Relaxed structures: I4/m Ti5Se4(110) on P63/mmc Ru(10-10)

2 cells of Ti5Se4(110) on 4 of Ru(10-10), with [1-11] along [2-42-3]; the film is strained by −0.6% and −2.6% in the plane and +1.1% along its normal. The learned potential PET-MAD placed the film on the substrate, for up to three pairs of terminations. DFT then relaxed up to 6 Å on each side of the interface, with the rest of the substrate held and the rest of the film rigid, and the same atoms of each slab alone.

The interface (40 Ru, 16 Se and 20 Ti atoms), relaxed in r2SCAN+rVV10:
76
Lattice="5.3983 4.2669 0 -5.3983 4.2669 0 0 0 38.4" pbc="T T F"
Ru -2.698 3.196 7.588
Ru 0.001 3.196 7.588
Ru 2.7 3.196 7.588
Ru 0.001 7.463 7.588
Ru -4.047 5.33 8.25
Ru -1.348 5.33 8.25
Ru 1.352 5.33 8.25
Ru 4.051 5.33 8.25
Ru -1.35 3.199 9.774
Ru 1.349 3.199 9.774
Ru -1.35 7.466 9.774
Ru 1.349 7.466 9.774
Ru 0 1.065 10.543
Ru -2.699 5.332 10.543
Ru 0 5.332 10.543
Ru 2.699 5.332 10.543
Ru -2.7 3.2 12.128
Ru -0.001 3.2 12.128
Ru 2.698 3.2 12.128
Ru -0.001 7.466 12.128
Ru -4.048 5.324 12.892
Ru -1.348 5.334 12.887
Ru 1.346 5.337 12.895
Ru 4.048 5.329 12.9
Ru -4.04 3.203 14.488
Ru -1.367 3.2 14.456
Ru 1.376 3.188 14.458
Ru -1.365 7.452 14.487
Ru -0.03 1.068 15.189
Ru 0.01 5.327 15.191
Ru -2.683 5.319 15.25
Ru 2.704 5.339 15.252
Ru 0.005 3.215 16.708
Ru -0.012 7.439 16.728
Ru -2.696 3.2 16.8
Ru 2.69 3.189 16.761
Ru 1.33 1.084 17.457
Ru 1.332 5.306 17.505
Ru 4.08 5.304 17.547
Ru -1.301 5.322 17.573
Ti -0.057 2.925 19.18
Se 0.032 0.218 19.549
Se -2.675 2.354 19.451
Ti -2.845 4.927 19.51
Se -0.404 5.317 20.19
Se 2.267 3.133 20.327
Ti 3.649 5.018 21.346
Ti 0.95 7.156 21.343
Ti -1.739 3.512 21.722
Ti 0.884 1.41 21.777
Ti 0.867 4.185 22.185
Ti -1.796 6.259 22.199
Se 2.264 6.052 23.256
Se -0.443 8.161 23.27
Ti -0.698 2.098 23.997
Se 1.82 2.551 24.026
Ti -3.408 4.248 24.023
Se -0.885 4.665 24.024
Se -1.318 1.304 26.377
Ti 1.198 1.748 26.404
Se -4.018 3.438 26.377
Ti -1.501 3.882 26.404
Se 0.941 4.232 27.146
Se -1.758 6.365 27.146
Ti 5.014 3.969 28.212
Ti 2.315 6.102 28.212
Ti -0.415 2.476 28.616
Ti -3.115 4.609 28.616
Ti 2.268 3.141 29.093
Ti -0.431 5.274 29.093
Se 3.625 4.991 30.161
Se 0.926 7.124 30.161
Ti 0.684 1.088 30.631
Ti -2.015 3.221 30.631
Se 0.474 3.622 30.903
Se -2.225 5.756 30.903

The strained slab of I4/m Ti5Se4(110) alone (16 Se and 20 Ti atoms), relaxed in r2SCAN+rVV10:
36
Lattice="5.3983 4.2669 0 -5.3983 4.2669 0 0 0 25.6" pbc="T T F"
Se 0.031 0.216 7.096
Se -2.668 2.35 7.096
Ti -0.179 2.749 7.344
Ti -2.878 4.882 7.344
Se 2.275 3.108 7.821
Se -0.424 5.242 7.821
Ti 3.623 4.951 8.914
Ti 0.924 7.085 8.914
Ti 0.918 1.359 9.373
Ti -1.781 3.493 9.373
Ti 0.895 4.146 9.767
Ti -1.804 6.279 9.767
Se 2.254 5.998 10.85
Se -0.445 8.131 10.85
Ti -0.707 2.073 11.579
Se 1.814 2.514 11.614
Ti -3.406 4.206 11.579
Se -0.885 4.647 11.614
Se -1.314 1.277 13.963
Ti 1.202 1.72 13.989
Se -4.013 3.41 13.963
Ti -1.497 3.854 13.989
Se 0.946 4.204 14.732
Se -1.753 6.338 14.732
Ti 2.32 6.075 15.798
Ti -0.38 8.208 15.798
Ti -0.411 2.448 16.202
Ti -3.11 4.581 16.202
Ti 2.273 3.113 16.678
Ti -0.426 5.246 16.678
Se 3.629 4.963 17.747
Se 0.93 7.097 17.747
Ti 0.689 1.06 18.216
Ti -2.011 3.193 18.216
Se 0.479 3.595 18.488
Se -2.22 5.728 18.488
